Relaxed structures: Fm-3m MgO(100) on P63/mmc Li3P(0001)

5 cells of MgO(100) on 3 of Li3P(0001), with [001] along [11-20]; the film is strained by +4.8% and +0.9% in the plane and −1.3% along its normal. The learned potential PET-MAD placed the film on the substrate, for up to three pairs of terminations. DFT then relaxed up to 6 Å on each side of the interface, with the rest of the substrate held and the rest of the film rigid, and the same atoms of each slab alone.

The interface (54 Li, 45 Mg, 45 O and 18 P atoms), relaxed in r2SCAN+rVV10:
162
Lattice="4.221 0 0 -2.1105 10.9666 0 0 0 53.76" pbc="T T F"
Li 2.112 1.22 7.16
Li 0.001 4.876 7.16
Li 2.112 8.531 7.16
P -0.001 2.437 8.294
P 2.11 6.093 8.294
P -0.001 9.748 8.294
Li 4.221 0 8.408
Li 2.11 3.655 8.408
Li 0 7.311 8.408
Li 2.109 1.218 9.584
Li -0.002 4.874 9.584
Li 2.109 8.529 9.584
Li -0.002 2.437 10.819
Li 2.108 6.093 10.819
Li -0.002 9.748 10.819
Li 0 0 12.058
P 2.111 1.218 12.058
Li 2.11 3.655 12.058
P 0 4.874 12.058
Li 0 7.311 12.058
P 2.11 8.53 12.058
Li 0 2.437 13.309
Li 2.111 6.093 13.309
Li 0 9.748 13.309
Li 2.111 1.218 14.573
Li 0 4.874 14.573
Li 2.11 8.53 14.573
Li 0 0 15.824
P 0 2.437 15.824
Li 2.11 3.655 15.824
P 2.111 6.093 15.824
Li 0 7.311 15.824
P 0 9.748 15.824
Li 2.111 1.218 17.076
Li 0 4.874 17.076
Li 2.11 8.53 17.076
Li 0 2.437 18.34
Li 2.111 6.093 18.34
Li 0 9.748 18.34
Li 0 0 19.591
P 2.111 1.218 19.591
Li 2.11 3.655 19.591
P 0 4.874 19.591
Li 0 7.311 19.591
P 2.11 8.53 19.591
Li 0 2.437 20.843
Li 2.111 6.093 20.843
Li 0 9.748 20.843
Li 2.111 1.218 22.107
Li 0 4.874 22.107
Li 2.11 8.53 22.107
Li 2.11 3.668 23.173
Li 0 0.001 23.29
P 0 2.448 23.318
Li 0 7.338 23.311
P 2.11 6.098 23.397
P 0 9.754 23.356
Li 2.111 1.162 24.576
Li 0 5.085 24.599
Li 2.11 8.568 24.604
Li 0 2.526 25.785
Li 0 9.334 25.924
Li 2.111 3.812 25.972
Li 2.11 6.385 26.233
Li 0 0.106 26.647
P 2.11 1.53 27
P 0 4.827 27.035
P 2.11 8.724 27.195
Li 0 7.185 27.88
Li 0 2.375 28.149
Li 2.111 4.369 28.211
Li 0 10.394 28.181
Mg 2.111 2.043 30.026
O 0 2.106 30.034
Mg 0 4.556 30.022
O 2.111 4.471 30.05
O 0 6.695 30.094
Mg 2.111 6.738 30.143
O 0 10.843 30.106
Mg 2.111 10.831 30.183
Mg 0 8.753 30.292
O 2.111 8.781 30.348
Mg 0 2.206 32.129
O 2.111 2.183 32.131
O 0 4.398 32.134
Mg 2.111 4.387 32.129
O 0 0.026 32.229
Mg 2.111 0 32.231
Mg 0 6.576 32.223
O 2.111 6.562 32.221
O 0 8.773 32.307
Mg 2.111 8.77 32.311
Mg 0 0.034 34.285
O 2.111 0.025 34.288
O 0 2.213 34.251
Mg 2.111 2.21 34.251
Mg 0 4.375 34.252
O 2.111 4.373 34.251
O 0 6.558 34.286
Mg 2.111 6.551 34.282
Mg 0 8.773 34.315
O 2.111 8.775 34.32
O 0 0.002 36.349
Mg 2.111 0.002 36.349
Mg 0 2.195 36.349
O 2.111 2.195 36.349
O 0 4.389 36.349
Mg 2.111 4.389 36.349
Mg 0 6.582 36.349
O 2.111 6.582 36.349
O 0 8.775 36.349
Mg 2.111 8.775 36.349
Mg 0 0.002 38.415
O 2.111 0.002 38.415
O 0 2.195 38.415
Mg 2.111 2.195 38.415
Mg 0 4.389 38.415
O 2.111 4.389 38.415
O 0 6.582 38.415
Mg 2.111 6.582 38.415
Mg 0 8.775 38.415
O 2.111 8.775 38.415
O 0 0.002 40.481
Mg 2.111 0.002 40.481
Mg 0 2.195 40.481
O 2.111 2.195 40.481
O 0 4.389 40.481
Mg 2.111 4.389 40.481
Mg 0 6.582 40.481
O 2.111 6.582 40.481
O 0 8.775 40.481
Mg 2.111 8.775 40.481
O 2.109 0 42.535
O -0.002 2.194 42.535
O 2.109 4.387 42.535
O -0.002 6.58 42.535
O 2.109 8.774 42.535
Mg 4.22 0.001 42.55
Mg 2.109 2.194 42.55
Mg -0.002 4.388 42.55
Mg 2.109 6.581 42.55
Mg -0.002 8.774 42.55
Mg 2.11 0.003 44.618
Mg -0.001 2.196 44.618
O 2.108 2.192 44.6
O -0.002 4.385 44.6
Mg 2.11 4.389 44.618
Mg -0.001 6.583 44.618
O 2.108 6.579 44.6
O -0.002 8.772 44.6
Mg 2.11 8.776 44.618
O 2.109 10.965 44.6
Mg 4.221 0 46.675
O -0.001 2.192 46.698
Mg 2.11 2.193 46.675
Mg 0 4.386 46.675
O 2.11 4.385 46.698
O -0.001 6.579 46.698
Mg 2.11 6.58 46.675
Mg 0 8.773 46.675
O 2.11 8.772 46.698
O -0.001 10.965 46.698

The strained slab of Fm-3m MgO(100) alone (45 Mg and 45 O atoms), relaxed in r2SCAN+rVV10:
90
Lattice="4.221 0 0 -2.1105 10.9666 0 0 0 30.24" pbc="T T F"
O 2.112 0.014 6.823
O 0.001 2.207 6.823
O 2.112 4.4 6.823
O 0.001 6.593 6.823
O 2.112 8.787 6.823
Mg 0.001 0.013 6.867
Mg 2.112 2.207 6.867
Mg 0.001 4.4 6.867
Mg 2.112 6.593 6.867
Mg 0.001 8.787 6.867
O 0.001 0.014 8.92
Mg 2.112 0.013 8.912
Mg 0.001 2.207 8.912
O 2.112 2.207 8.92
O 0.001 4.4 8.92
Mg 2.112 4.4 8.912
Mg 0.001 6.593 8.912
O 2.112 6.593 8.92
O 0.001 8.787 8.92
Mg 2.112 8.787 8.912
Mg 0.001 0.014 10.986
O 2.112 0.014 10.985
O 0.001 2.207 10.985
Mg 2.112 2.207 10.986
Mg 0.001 4.4 10.986
O 2.112 4.4 10.985
O 0.001 6.594 10.985
Mg 2.112 6.594 10.986
Mg 0.001 8.787 10.986
O 2.112 8.787 10.985
O 0.001 0.014 13.054
Mg 2.112 0.014 13.054
Mg 0.001 2.207 13.054
O 2.112 2.207 13.054
O 0.001 4.4 13.054
Mg 2.112 4.4 13.054
Mg 0.001 6.594 13.054
O 2.112 6.594 13.054
O 0.001 8.787 13.054
Mg 2.112 8.787 13.054
Mg 0.001 0.014 15.12
O 2.112 0.014 15.12
O 0.001 2.207 15.12
Mg 2.112 2.207 15.12
Mg 0.001 4.4 15.12
O 2.112 4.4 15.12
O 0.001 6.594 15.12
Mg 2.112 6.594 15.12
Mg 0.001 8.787 15.12
O 2.112 8.787 15.12
O 0.001 0.014 17.186
Mg 2.112 0.014 17.186
Mg 0.001 2.207 17.186
O 2.112 2.207 17.186
O 0.001 4.4 17.186
Mg 2.112 4.4 17.186
Mg 0.001 6.594 17.186
O 2.112 6.594 17.186
O 0.001 8.787 17.186
Mg 2.112 8.787 17.186
O 2.11 0.012 19.24
O 0 2.205 19.24
O 2.11 4.399 19.24
O 0 6.592 19.24
O 2.11 8.785 19.24
Mg 0 0.013 19.255
Mg 2.11 2.206 19.255
Mg 0 4.399 19.255
Mg 2.11 6.593 19.255
Mg 0 8.786 19.255
O -0.001 0.01 21.305
Mg 2.111 0.014 21.323
Mg 0 2.208 21.323
O 2.11 2.204 21.305
O -0.001 4.397 21.305
Mg 2.111 4.401 21.323
Mg 0 6.594 21.323
O 2.11 6.59 21.305
O -0.001 8.784 21.305
Mg 2.111 8.788 21.323
Mg 0.001 0.011 23.38
O 2.111 0.01 23.403
O 0.001 2.204 23.403
Mg 2.111 2.204 23.38
Mg 0.001 4.398 23.38
O 2.111 4.397 23.403
O 0.001 6.59 23.403
Mg 2.111 6.591 23.38
Mg 0.001 8.784 23.38
O 2.111 8.784 23.403
